Relaxed structures: Pt3V on amorphous Al2O3

The learned potential PET-MAD made the oxide and the electrode by melting and quenching. DFT then relaxed the atoms toward forces of 0.1 eV/Å.

A periodic stack of oxide and electrode (Al58O87Pt62V20), relaxed in r2SCAN:
227
Lattice="10.5 0 0 0 10.5 0 0 0 27.0364" pbc="T T T"
Al 10.202 3.762 0.368
O 7.086 6.309 0.55
O 2.104 6.524 0.561
Al 0.435 6.79 0.717
O 1.501 3.658 1.029
O 4.596 2.031 1.124
O 9.341 2.306 1.065
O 6.752 3.698 1.124
O 4.25 4.915 1.149
O 10.102 5.346 1.348
Al 5.15 0.261 1.447
O 6.923 0.593 1.372
O 2.591 9.928 1.359
Al 10.158 0.757 1.543
Al 7.616 2.192 1.49
Al 7.52 9.417 1.714
Al 5.128 3.535 1.87
Al 3.009 5.944 1.922
O 5.723 9.004 1.887
O 0.408 8.047 1.999
O 1.076 1.459 2.235
Al 7.155 6.37 2.339
Al 1.989 8.695 2.434
O 9.175 10.038 2.414
O 8.005 7.889 2.624
O 3.289 7.564 2.668
Al 2.604 0.727 2.833
Al 1.558 3.282 2.778
O 4.37 0.4 3.08
O 8.026 5.028 3.099
Al 9.758 5.147 3.084
O 7.712 2.324 3.235
Al 4.917 8.069 3.17
O 2.298 5.043 3.297
O 5.66 6.466 3.254
Al 9.601 8.304 3.26
O 5.521 3.817 3.551
O 2.778 2.345 3.655
O 0.037 3.684 3.654
O 1.781 9.87 3.759
O 9.958 6.595 3.968
Al 7.296 3.814 4.211
Al 8.184 1.349 4.642
Al 5.122 0.214 4.691
Al 5.082 5.199 4.668
O 4.896 8.954 4.695
O 9.956 1.047 4.788
O 6.789 0.453 4.947
O 10.113 8.755 4.958
Al 2.507 5.484 5.126
Al 0.596 10.202 5.066
Al 10.3 2.784 5.224
O 3.939 6.548 5.182
Al 3.041 2.594 5.386
O 8.527 3.019 5.417
O 3.724 4.193 5.496
O 6.644 4.936 5.474
Al 10.232 7.054 5.673
O 3.967 1.087 5.814
O 1.388 2.994 5.911
O 1.229 6.237 6.001
Al 4.67 7.878 6.091
O 1.52 0.151 6.428
O 6.196 7.355 6.603
Al 7.181 5.954 6.832
O 8.915 6.566 6.751
Al 3.12 0.141 7.136
O 3.578 8.879 7.072
Pt 0.01 0.666 8.041
Pt 7.443 2.332 7.989
Pt 8.581 9.203 8.074
Pt 1.242 3.23 8.29
Pt 9.297 4.232 8.522
Pt 3.883 3.843 8.649
Pt 1.391 5.99 8.571
Pt 6.251 0.018 8.719
V 9.222 6.751 8.783
V 3.014 8.297 8.778
Pt 0.569 8.575 8.882
Pt 6.612 4.661 8.954
Pt 4.356 6.461 9.158
Pt 6.869 7.354 9.175
V 8.575 0.831 9.44
V 5.459 2.228 9.428
Pt 3.443 0.544 9.505
V 1.171 1.449 9.993
V 0.568 4.412 10.448
Pt 4.947 9.003 10.529
Pt 7.695 9.389 10.71
Pt 9.589 2.443 11.013
Pt 2.761 3.192 11
Pt 8.61 5.004 11.022
Pt 10.329 7.04 11.035
Pt 2.44 6.108 11.052
Pt 2.302 8.834 11.115
Pt 6.818 3.023 11.246
Pt 10.297 10.082 11.159
Pt 4.922 4.858 11.3
Pt 4.974 1.088 11.802
Pt 6.869 6.838 11.869
V 4.327 7.327 12.181
Pt 2.181 0.854 12.285
Pt 7.849 0.852 12.574
Pt 0.968 3.507 12.979
Pt 8.845 8.586 13.001
V 10.218 1.163 13.144
Pt 6.133 9.216 13.112
Pt 8.662 3.508 13.327
V 9.081 6.027 13.273
Pt 1.066 6.368 13.369
V 3.551 2.637 13.509
V 6.05 5.114 13.546
Pt 3.432 5.143 13.565
Pt 0.878 9.258 13.645
Pt 3.544 9.358 13.648
Pt 6.101 2.483 13.82
Pt 4.786 7.214 14.697
Pt 1.457 1.435 14.929
Pt 7.475 7.143 14.858
Pt 7.755 10.283 15.02
V 2.289 7.593 15.17
Pt 10.126 4.688 15.302
Pt 10.193 7.497 15.361
Pt 9.361 1.998 15.54
V 5.455 9.617 15.543
Pt 4.262 1.287 15.563
Pt 2.174 3.859 15.645
Pt 4.816 3.971 15.64
Pt 7.441 4.374 15.559
V 10.276 10.02 15.919
V 6.867 1.949 16.219
Pt 2.496 9.877 16.243
Pt 3.422 5.882 16.787
V 8.696 6.205 16.959
Pt 6.112 6.116 17.109
V 0.71 2.474 17.186
Pt 7.035 8.587 17.337
Pt 4.413 8.182 17.39
Pt 8.468 0.351 17.577
Pt 1.707 7.766 17.714
Pt 9.016 3.851 17.793
Pt 0.881 5.126 17.824
Pt 9.644 8.322 17.835
Pt 5.259 0.105 18.049
Pt 5.301 2.693 18.027
Pt 0.634 0.122 18.154
V 3.082 3.977 18.246
Pt 2.844 1.544 18.313
V 6.738 4.435 18.589
V 3.042 9.573 18.837
O 3.032 4.158 20.063
Al 9.692 4.222 20.077
O 6.647 4.998 20.236
O 3.702 9.132 20.44
Al 2.137 2.448 20.514
O 9.592 8.31 20.546
O 6.487 7.951 20.573
Al 5.488 9.527 20.611
O 7.105 10.399 20.608
O 8.719 2.781 20.792
Al 2.672 5.71 20.83
O 0.648 3.452 20.857
Al 8.012 8.858 20.865
Al 5.944 6.344 21.062
O 1.833 7.247 21.085
O 1.005 1.046 21.207
O 4.21 6.489 21.231
Al 7.522 1.523 21.268
O 10 5.59 21.357
Al 0.117 7.297 21.495
Al 10.115 2.037 21.702
O 6.086 2.052 22.034
Al 3.357 8.165 21.977
O 3.113 1.967 22.07
O 8.941 0.783 22.232
O 5.067 9.411 22.405
O 2.145 5.006 22.462
Al 2.017 0.63 22.564
Al 0.424 4.579 22.557
O 7.981 8.698 22.681
O 2.27 9.4 22.719
O 6.478 6.147 22.818
Al 4.633 2.347 22.873
O 10.412 3.007 23.166
O 4.713 4.125 23.323
O 0.235 7.654 23.344
Al 3.446 5.43 23.527
Al 8.612 10.151 23.495
O 3.594 7.239 23.56
Al 6.949 7.651 23.626
Al 6.373 4.64 23.823
Al 5.518 10.142 23.949
O 7.714 3.517 23.955
O 7.136 0.34 24.131
O 1.06 0.502 24.068
O 10.163 5.219 24.132
Al 1.082 9.145 24.058
O 4.613 1.195 24.307
Al 9.723 6.822 24.639
Al 9.529 3.579 24.658
O 9.708 9.454 24.68
Al 7.491 1.925 24.796
O 5.96 8.581 24.777
O 7.95 7.005 24.942
O 9.192 1.736 25.079
O 3.063 5.602 25.25
Al 3.41 7.396 25.348
O 2.322 8.849 25.513
Al 0.33 1.207 25.555
O 6.007 4.939 25.558
O 0.563 3.114 25.854
O 6.489 2.201 26.123
O 3.793 3.318 26.059
Al 4.808 1.804 26.188
O 2.056 1.198 26.345
O 8.869 4.275 26.289
O 10.214 7.47 26.291
Al 6.572 7.618 26.328
Al 4.369 5.119 26.37
O 4.779 7.061 26.431
Al 9.401 9.097 26.371
Al 2.189 2.935 26.612
O 4.551 0.037 26.712
Al 2.822 10.16 26.678
Al 7.261 4.707 26.802
O 10.316 0.004 26.954
O 7.787 8.87 27.022

A periodic stack of oxide and electrode (Al58O87Pt62V20), relaxed in r2SCAN:
227
Lattice="10.5 0 0 0 10.5 0 0 0 27.7473" pbc="T T T"
O 6.137 3.465 0.231
O 3.433 4.244 0.259
Al 2.7 5.96 0.252
O 4.008 1.325 0.435
Al 5.768 1.751 0.424
O 8.906 4.436 0.369
O 6.174 5.945 0.464
O 1.694 9.864 0.743
Al 3.489 10.065 0.662
Al 2.851 2.633 0.793
O 1.012 6.016 0.972
Al 1.045 8.018 1
Al 7.279 4.7 1.115
Al 5.577 7.594 1.114
O 9.724 8.224 1.268
Al 10.046 5.237 1.48
O 3.911 6.748 1.458
O 4.856 9.391 1.602
O 10.225 1.124 1.665
O 6.215 1.293 2.055
O 8.661 6.112 2.225
O 2.382 2.463 2.494
O 8.045 9.777 2.537
Al 0.575 2.354 2.62
O 0.211 4.083 2.606
O 6.556 7.728 2.585
O 1.82 7.864 2.638
Al 6.249 10.03 2.608
Al 8.448 7.988 2.695
O 7.262 4.08 2.757
Al 3.182 6.679 3.106
Al 9.256 0.479 3.232
Al 6.582 2.544 3.311
O 2.667 5.049 3.545
Al 8.016 5.478 3.835
O 7.92 1.605 4.017
O 4.948 2.909 4.005
Al 3.077 3.281 4.022
O 0.007 1.577 4.069
Al 0.984 8.369 4.088
O 10.145 9.513 4.149
Al 0.774 4.939 4.234
O 5.812 9.608 4.234
O 8.376 7.375 4.371
Al 6.016 7.67 4.381
O 4.158 7.375 4.46
O 6.394 5.864 4.605
O 9.466 4.868 4.675
O 0.914 6.714 4.809
O 1.506 3.486 5.023
O 2.174 9.188 5.063
O 3.307 1.698 5.437
Al 0.495 2.162 5.664
Al 4.902 2.411 5.785
Al 7.975 1.824 5.869
O 7.386 3.572 5.906
Al 3.359 8.103 5.904
Al 2.673 0.16 5.984
Al 10.041 9.897 5.998
Al 5.934 9.954 5.98
O 6.149 1.224 6.132
O 6.606 8.267 6.103
O 8.528 0.158 6.212
Al 6.35 4.989 6.17
Al 8.219 7.506 6.172
O 0.943 0.546 6.357
O 4.804 4.059 6.375
Al 9.116 4.462 6.411
O 4.156 9.64 6.42
O 9.562 2.697 6.476
O 9.881 8.179 6.589
Al 0.658 6.838 6.651
O 7.893 5.858 6.79
O 0.038 5.312 7.109
O 2.261 7.424 7.092
Pt 4.407 5.535 7.829
Pt 5.298 9.101 8.803
Pt 3.288 3.444 9.12
Pt 4.919 1.287 9.271
V 5.873 6.672 9.337
Pt 3.141 7.289 9.285
Pt 7.914 8.201 9.393
Pt 2.268 0.991 9.483
Pt 7.447 2.044 9.513
Pt 9.335 0.198 9.566
Pt 1.302 5.24 9.571
Pt 8.073 5.454 9.673
Pt 5.752 4.117 9.843
Pt 9.807 3.328 10.07
V 6.857 10.207 10.283
Pt 10.105 7.111 10.374
V 3.617 9.729 10.547
Pt 1.035 9.431 10.57
V 3.512 5.158 10.986
Pt 1.708 3.111 11.175
Pt 4.842 7.357 11.353
V 0.034 1.16 11.454
V 7.717 3.625 11.452
V 7.761 6.892 11.701
V 0.184 5.181 11.826
Pt 1.99 7.281 11.765
Pt 5.172 0.794 11.903
Pt 8.041 1.154 12.043
Pt 9.198 9.018 12.014
Pt 2.41 0.827 12.303
Pt 5.794 5.106 12.401
Pt 6.539 9.057 12.599
Pt 4.015 3.14 12.72
Pt 3.7 9.127 13.141
Pt 8.681 5.007 13.268
Pt 2.185 5.051 13.306
V 1.139 9.209 13.269
Pt 0.202 3.034 13.375
Pt 6.542 2.812 13.539
Pt 9.857 0.446 13.846
Pt 0.262 6.978 13.861
Pt 6.861 6.799 14.182
Pt 4.086 6.631 14.291
V 8.481 8.652 14.368
Pt 4.48 0.901 14.537
V 2.432 2.898 14.584
Pt 7.196 0.407 14.682
V 5.269 4.506 14.909
Pt 1.83 0.547 14.957
Pt 8.749 2.618 15.089
Pt 5.556 8.809 15.333
Pt 0.244 4.603 15.694
Pt 2.842 8.722 15.792
Pt 0.173 9.112 15.845
Pt 7.524 4.857 15.959
Pt 9.225 6.894 16.049
Pt 2.971 4.844 16.106
Pt 6.242 2.527 16.383
V 1.304 6.834 16.488
Pt 0.345 2.064 16.708
Pt 3.452 2.103 16.682
V 5.475 0.254 16.838
Pt 7.943 9.427 16.761
V 6.857 7.09 17.078
Pt 4.415 7.176 17.17
V 8.67 3.011 17.498
V 1.936 10.454 17.511
Pt 5.293 4.735 17.611
V 1.44 3.833 17.913
Pt 9.918 0.045 18.222
Pt 10.323 5.601 18.439
Pt 7.284 1.12 18.52
Pt 0.791 8.214 18.529
Pt 2.516 6.028 18.635
Pt 7.758 5.007 18.687
Pt 8.509 7.752 18.745
V 3.348 8.816 18.707
Pt 5.976 8.987 18.71
Pt 4.176 0.643 18.925
Pt 3.605 3.335 19.148
Pt 1.518 1.659 19.187
V 6.252 3.165 19.369
O 3.311 8.711 20.545
O 0.004 2.611 20.783
Al 0.554 6.698 20.759
O 6.407 6.803 20.991
Al 4.868 7.807 21.073
O 0.401 9.852 21.13
O 6.094 3.424 21.158
O 1.395 5.2 21.245
Al 10.162 0.984 21.263
O 4.198 6.033 21.403
O 9.463 7.316 21.469
Al 1.961 9.273 21.574
O 8.667 0.165 21.666
Al 5.763 5.162 21.754
Al 0.603 3.733 21.959
Al 7.796 6.938 22.047
Al 2.982 4.915 22.065
O 1.556 7.62 22.057
Al 9.41 9.088 22.134
O 2.28 3.284 22.494
O 5.031 8.953 22.465
O 6.549 0.794 22.571
Al 5.73 2.334 22.813
O 7.787 8.476 22.877
O 7.11 5.548 22.971
O 2.317 10.249 23.015
O 10.125 1.408 23.145
O 4.77 4.073 23.095
Al 8.248 1.246 23.193
O 10.203 4.556 23.164
Al 6.587 9.689 23.338
O 4.321 1.34 23.543
O 7.277 2.839 23.708
O 2.913 5.726 23.713
Al 1.976 7.195 23.686
O 10.337 9.234 23.661
Al 3.988 9.863 23.661
Al 2.956 2.36 23.803
Al 0.717 0.286 24.124
Al 7.201 4.472 24.378
O 3.049 8.338 24.53
O 7.967 0.139 24.602
O 1.646 1.67 24.748
Al 4.123 4.851 24.684
Al 10.257 5.329 24.659
O 0.569 6.911 24.714
O 5.48 9.601 24.779
O 3.164 3.483 25.266
O 8.605 4.944 25.331
Al 10.325 8.52 25.273
O 5.743 4.691 25.478
O 0.588 10.074 25.886
Al 1.597 2.928 25.951
O 0.463 4.275 25.986
Al 8.177 0.79 26.207
Al 3.308 7.873 26.178
O 9.096 2.208 26.286
O 9.136 7.833 26.267
O 3.897 6.14 26.416
Al 9.296 3.847 26.531
Al 5.81 9.629 26.489
O 6.474 0.737 26.91
O 4.134 9.226 26.948
Al 5.148 4.847 27.211
O 2.032 7.568 27.301
O 9.06 10.355 27.428
O 1.451 2.111 27.532
O 6.744 8.552 27.607
Al 8.591 8.676 27.634
Al 0.334 0.44 27.731

A periodic stack of oxide and electrode (Al58O87Pt62V20), relaxed in r2SCAN:
227
Lattice="10.5 0 0 0 10.5 0 0 0 27.7702" pbc="T T T"
O 4.906 2.274 0.125
O 4.315 5.198 0.143
O 0.049 7.253 0.053
O 6.194 10.189 0.225
O 7.119 3.947 0.325
Al 6.088 8.487 0.321
O 0.69 1.52 0.586
Al 0.99 3.273 0.609
Al 5.441 3.915 0.64
O 7.783 7.949 0.721
Al 2.747 5.176 0.988
Al 6.002 1.127 1.078
O 0.732 9.476 1.141
O 4.74 8.054 1.301
Al 8.272 3.333 1.43
O 10.025 3.842 1.455
O 2.524 3.496 1.591
O 7.714 1.61 1.707
Al 0.591 7.763 1.797
O 1.892 6.436 1.859
Al 1.032 0.469 2.025
O 5.202 3.848 2.433
O 9.547 6.818 2.392
Al 7.941 7.555 2.488
O 5.022 1.2 2.567
O 2.606 0.826 2.675
Al 3.616 2.54 2.674
Al 9.794 5.097 2.808
O 6.447 6.576 2.787
Al 8.402 0.507 2.945
O 8.13 4.385 2.884
Al 4.855 7.433 2.887
O 10.185 0.672 3.146
O 7.891 9.269 3.127
Al 6.449 4.841 3.314
Al 4.022 0.015 3.433
O 3.854 6.149 3.578
O 1.121 8.061 3.596
Al 2.013 6.443 3.684
O 4.546 8.886 3.915
O 0.619 5.229 3.952
O 2.985 3 4.301
O 8.174 1.133 4.568
O 7.992 7.202 4.84
Al 7.959 8.905 4.945
O 4.06 0.684 5.038
Al 10.119 0.704 4.995
O 6.609 4.745 5.039
Al 0.533 8.626 5.238
O 9.506 9.568 5.325
Al 3.972 5.906 5.465
O 2.289 6.328 5.451
O 1.327 10.242 5.451
O 0.067 2.293 5.584
Al 4.143 2.437 5.63
Al 1.714 2.977 5.613
Al 5.011 8.797 5.746
O 6.565 9.729 5.688
Al 0.573 5.731 5.816
Al 7.867 5.773 5.821
Al 6.992 0.989 5.866
O 5.131 7.093 5.92
O 5.868 2.329 6.009
O 9.366 4.883 5.986
O 4.273 4.282 6.122
Al 2.794 0.207 6.314
O 0.098 7.331 6.263
O 1.176 4.268 6.642
O 2.732 1.954 6.665
Al 5.946 4.042 6.654
O 3.874 9.463 6.901
Al 10.041 3.521 6.968
O 7.949 1.233 7.277
O 7.11 5.23 7.369
Pt 0.21 1.331 8.541
V 8.5 0.648 8.803
Pt 7.291 8.829 8.899
Pt 10.04 9.087 8.88
Pt 4.525 9.321 8.984
V 7.283 4.752 9.143
Pt 5.357 6.796 9.137
Pt 5.35 3.213 9.213
Pt 9.674 6.509 9.254
Pt 2.023 10.079 9.313
Pt 9.594 3.677 9.409
Pt 1.99 7.37 9.405
Pt 3.332 5.017 9.463
Pt 1.793 2.934 10.015
Pt 6.398 0.651 10.083
Pt 3.814 1.243 10.436
V 0.936 5.273 10.49
V 7.565 6.8 10.482
V 8.279 2.011 10.996
V 0.68 8.754 11.143
Pt 0.259 0.801 11.154
Pt 5.687 5.173 11.211
V 3.717 6.676 11.178
Pt 5.872 8.57 11.202
Pt 8.626 9.554 11.222
Pt 3.299 9.174 11.48
Pt 8.288 4.593 11.694
Pt 5.907 2.576 11.858
Pt 9.758 6.904 12.003
Pt 0.154 3.344 12.067
V 2.4 1.984 12.319
Pt 2.454 4.691 12.463
Pt 1.988 7.424 13.072
Pt 1.563 10.167 13.145
Pt 4.443 0.615 13.241
Pt 8.976 1.261 13.2
Pt 7.007 6.962 13.169
Pt 6.869 9.801 13.308
V 4.678 8.422 13.464
Pt 4.449 5.966 13.59
Pt 9.512 9.032 13.81
Pt 6.607 4.293 13.92
V 6.573 1.853 14.101
Pt 4.069 3.185 14.237
Pt 9.236 3.749 14.195
Pt 1.386 3.023 14.628
Pt 10.355 6.532 14.554
V 2.093 5.47 14.869
Pt 0.077 0.55 15.337
V 7.644 8.241 15.297
V 1.231 8.845 15.26
Pt 2.842 0.6 15.437
Pt 7.904 0.347 15.616
Pt 3.29 7.705 15.642
Pt 5.387 9.556 15.573
Pt 8.183 5.632 15.901
Pt 5.781 6.781 15.861
Pt 5.329 1.728 16.25
V 0.056 4.574 16.324
V 5.892 4.283 16.378
Pt 8.619 2.819 16.58
V 3.081 3.01 16.631
Pt 9.692 8.729 16.656
Pt 3.558 5.332 16.924
Pt 1.02 6.735 17.038
Pt 0.75 2.184 17.21
Pt 2.156 9.229 17.557
V 9.276 0.492 17.843
Pt 7.18 9.345 17.817
V 7.773 6.917 18.019
Pt 4.614 8.532 17.961
Pt 3.234 1.146 18.262
Pt 7.087 1.541 18.422
Pt 1.423 4.376 18.432
Pt 7.521 4.37 18.424
Pt 4.878 3.377 18.505
Pt 5.562 6.15 18.608
V 5.274 0.091 18.956
V 9.725 3.155 18.999
Pt 0.75 0.203 19.127
Pt 9.719 5.84 19.116
Pt 9.37 8.598 19.205
O 3.925 7.519 20.573
Al 7.618 3.795 20.722
O 9.188 2.899 20.781
O 2.26 4.851 20.755
O 5.425 10.269 20.774
Al 2.635 6.497 21.097
O 1.103 7.36 21.307
Al 4.34 8.962 21.435
O 1.092 2.151 21.466
O 6.331 2.733 21.498
Al 9.166 6.479 21.488
O 2.802 9.944 21.476
Al 6.536 0.921 21.634
O 8.705 8.173 21.635
Al 1.213 9.084 21.581
O 3.491 2.471 21.765
Al 2.025 3.578 21.85
O 7.86 5.198 21.848
O 0.042 10.395 21.789
O 8.232 0.67 21.934
Al 9.891 1.651 21.876
Al 2.409 1.064 22.043
Al 4.875 3.342 22.314
Al 9.024 9.663 22.414
O 5.116 5.089 22.493
O 2.837 6.479 22.932
O 4.904 8.456 23.033
O 9.998 6.212 23.11
Al 6.769 5.042 23.209
O 5.866 0.638 23.256
Al 1.167 6.98 23.372
O 1.177 8.729 23.378
Al 4.535 6.629 23.511
O 10.008 2.325 23.564
O 1.909 0.816 23.728
O 1.965 3.709 23.673
O 7.175 3.502 23.985
O 4.724 3.053 24.075
O 6.393 6.49 24.107
O 9.417 9.861 24.138
Al 6.092 1.931 24.539
Al 5.253 9.78 24.454
Al 0.728 10.058 24.48
Al 1.18 2.236 24.575
Al 8.727 2.908 24.643
Al 3.371 3.935 24.792
Al 9.703 5.877 24.858
O 4.028 5.593 25.124
O 0.872 6.416 25.134
O 6.933 9.25 25.081
O 7.768 1.51 25.3
O 9.439 4.281 25.411
Al 6.986 7.51 25.359
O 4.155 8.748 25.41
O 5.016 0.848 25.516
Al 8.339 10.342 25.462
O 0.366 1.09 25.695
O 8.662 7.11 25.774
O 2.714 2.696 25.908
O 1.182 9.215 26.004
Al 2.863 9.03 26.498
Al 3.812 1.437 26.648
Al 4.335 6.495 26.632
O 5.918 7.266 26.744
Al 1.244 6.464 26.821
O 9.251 9.794 26.905
O 2.798 7.279 27.081
Al 0.593 0.037 27.167
O 2.838 0.123 27.268
Al 9.102 8.06 27.287
O 1.496 4.815 27.499

A periodic stack of oxide and electrode (Al58O87Pt62V20), relaxed in r2SCAN:
227
Lattice="10.5 0 0 0 10.5 0 0 0 28.4877" pbc="T T T"
Al 2.022 8.61 0.051
Al 3.912 1.55 0.245
O 4.76 3.091 0.153
O 5.987 7.664 0.473
O 5.353 0.252 0.574
Al 9.543 5.664 0.607
O 9.934 1.172 0.839
Al 6.311 3.487 0.833
Al 2.24 6.064 0.798
Al 7.048 0.358 0.929
O 8.932 3.972 0.855
Al 4.909 9.075 0.873
O 7.322 2.08 1.055
Al 1.282 1.186 1.213
O 0.628 5.403 1.214
O 8.409 6.753 1.309
O 10.019 8.872 1.332
O 2.054 7.81 1.641
Al 6.688 6.571 1.705
Al 9.063 2.412 1.796
O 5.953 4.943 1.845
O 3.293 1.444 1.947
O 2.745 4.922 2.277
Al 8.596 8.334 2.328
O 7.358 9.772 2.319
O 0.697 2.565 2.416
Al 1.068 4.333 2.616
O 4.607 9.121 2.581
O 1.222 0.001 2.748
Al 0.879 8.705 2.787
Al 4.395 4.953 2.852
O 7.096 7.445 3.185
O 8.385 2.287 3.386
Al 4.001 1.893 3.467
O 4.671 6.509 3.559
O 9.809 8.203 3.686
Al 6.11 9.731 3.715
O 5.519 0.984 3.767
Al 1.079 1.426 3.799
O 4.732 3.52 3.839
Al 3.871 8.075 3.785
O 0.076 4.557 3.975
O 2.144 8.028 4.218
Al 7.119 1.653 4.341
O 2.527 2.226 4.501
Al 6.212 6.996 4.665
O 5.3 8.553 4.879
O 7.575 10.492 4.867
O 0.026 1.036 5.082
O 2.48 5.361 5.421
O 6.137 5.352 5.433
Al 9.41 7.727 5.359
Al 5.369 3.78 5.544
Al 9.086 0.171 5.712
Al 10.283 4.699 5.657
Al 1.778 6.926 5.654
O 7.791 7.163 5.711
O 6.737 2.668 5.751
Al 2.505 3.665 5.773
O 0.033 6.469 5.841
O 9.807 9.172 6.276
O 0.846 3.389 6.438
O 8.685 4.461 6.489
O 4.025 3.365 6.55
Al 7.415 5.723 6.669
Al 0.342 1.72 6.774
O 9.04 1.551 6.906
O 1.907 8.047 6.999
Al 7.913 2.888 7.15
O 1.184 0.379 7.424
Al 0.654 9.198 7.573
O 6.286 6.048 7.938
Pt 5.755 1.094 8.768
Pt 4.167 3.21 8.815
Pt 3.119 7.885 8.803
Pt 7.713 9.799 8.95
Pt 6.903 3.498 9.247
V 4.963 9.433 9.368
Pt 9.869 8.171 9.482
V 5.706 5.759 9.559
Pt 2.502 10.396 9.58
Pt 10.222 0.387 9.867
Pt 3.139 5.496 9.977
Pt 9.697 3.365 10.226
Pt 8.332 5.819 10.292
Pt 0.526 5.924 10.301
Pt 6.607 7.899 10.433
Pt 1.704 2.177 10.51
V 4.181 1.481 10.693
Pt 7.86 1.386 10.773
V 1.49 8.346 10.786
Pt 4.839 3.894 11.212
Pt 4.016 7.737 11.329
V 8.49 9.447 11.262
Pt 5.685 10.057 11.703
V 7.636 3.798 11.772
Pt 1.594 4.26 12.07
V 10.133 1.794 12.158
Pt 6.257 5.867 12.225
Pt 9.867 7.453 12.261
Pt 3.024 10.207 12.315
V 9.704 4.915 12.36
Pt 0.34 9.958 12.543
Pt 5.989 2.044 12.667
V 3.669 5.647 12.665
Pt 3.319 2.318 13.051
Pt 2.105 7.8 13.232
Pt 7.143 8.216 13.164
Pt 8.246 0.304 13.357
V 4.598 8.577 13.742
Pt 8.516 3.036 13.896
V 5.132 4.043 13.959
Pt 0.737 2.639 14.209
Pt 8.215 5.859 14.17
V 9.307 8.583 14.392
Pt 5.735 0.195 14.507
V 2.201 0.5 14.508
Pt 0.419 6.12 14.531
Pt 2.596 4.478 14.604
Pt 5.54 6.447 14.745
Pt 10.276 0.318 15.11
Pt 4.176 2.015 15.679
Pt 3.054 6.957 15.682
Pt 6.717 3.69 15.826
Pt 0.961 8.545 15.836
Pt 7.091 8.901 15.893
Pt 7.855 1.201 16.033
Pt 3.76 9.596 15.975
Pt 9.511 4.519 16.253
Pt 9.026 7.16 16.437
Pt 4.29 4.695 16.601
V 10.214 2.246 16.774
V 1.394 5.275 16.804
Pt 1.504 0.309 17.099
V 5.687 0.5 17.116
Pt 2.146 2.947 17.059
Pt 5.179 7.294 17.29
V 9.177 9.707 17.363
Pt 7.113 5.489 17.808
V 2.838 8.111 18.021
Pt 5.579 2.83 18.221
Pt 8.289 3.001 18.245
Pt 0.149 7.726 18.457
Pt 7.524 8.171 18.498
Pt 3.565 1.091 18.557
Pt 7.423 0.341 18.842
Pt 0.346 3.879 18.845
V 9.231 5.727 18.806
Pt 5.037 9.414 18.83
Pt 10.066 0.962 18.876
Pt 2.203 5.944 19.022
V 3.263 3.567 19.332
Pt 4.826 5.394 19.256
Pt 1.735 9.685 19.462
O 8.985 5.902 20.525
O 2.984 3.071 20.94
Al 10.111 7.38 21.039
Al 9.969 4.509 21.24
O 0.771 8.796 21.224
Al 5.13 5.492 21.698
O 0.288 2.954 21.794
O 0.569 5.89 21.757
O 8.774 8.02 22.094
O 8.706 0.661 22.211
O 6.723 6.109 22.163
Al 1.974 2.679 22.316
O 8.546 3.852 22.265
O 3.783 6.41 22.43
Al 9.326 2.231 22.507
Al 1.414 9.744 22.509
Al 2.115 5.807 22.602
O 1.862 0.973 22.754
O 5.471 4.177 22.923
Al 8.962 9.596 22.884
Al 7.264 4.678 23.223
Al 7.28 7.418 23.209
O 2.997 9.343 23.152
O 2.142 4.17 23.384
O 5.557 8.101 23.717
O 0.054 9.611 23.683
O 1.901 7.04 23.82
Al 3.706 7.807 23.757
Al 3.141 0.47 24.015
O 3.662 2.239 24.02
O 7.785 9.006 24.113
O 9.595 2.218 24.262
Al 5.213 3.108 24.293
O 7.902 6.057 24.372
O 6.973 3.099 24.518
Al 6.149 9.552 24.652
O 4.649 10.447 24.808
Al 2.801 3.742 25.057
O 10.334 5.047 25.129
Al 8.099 1.966 25.22
Al 1.113 6.283 25.172
Al 10.392 3.316 25.401
Al 0.408 9.332 25.373
O 7.363 0.449 25.549
O 1.877 10.443 25.511
O 10.482 7.573 25.589
O 3.513 8.06 25.638
O 1.506 2.698 25.799
O 4.466 3.731 25.809
O 2.503 5.393 25.784
Al 9.02 6.466 25.766
Al 4.144 9.64 26.409
O 9.027 2.823 26.533
O 5.931 9.078 26.476
Al 8 9.569 26.539
O 5.214 6.219 26.637
O 7.963 7.707 26.619
O 9.797 9.929 26.606
Al 2.019 1.213 26.819
Al 3.387 6.635 26.782
O 3.721 0.767 27.105
Al 6.295 7.466 27.145
Al 4.892 4.527 27.364
O 9.184 5.537 27.363
Al 8.4 3.989 27.619
O 1.798 7.09 27.707
O 6.705 4.285 27.772
O 3.717 8.841 28.102
O 3.612 5.513 28.284
O 8.031 10.047 28.253
O 2.059 2.068 28.373
O 1.253 10.173 28.36
Al 9.861 10.093 28.48
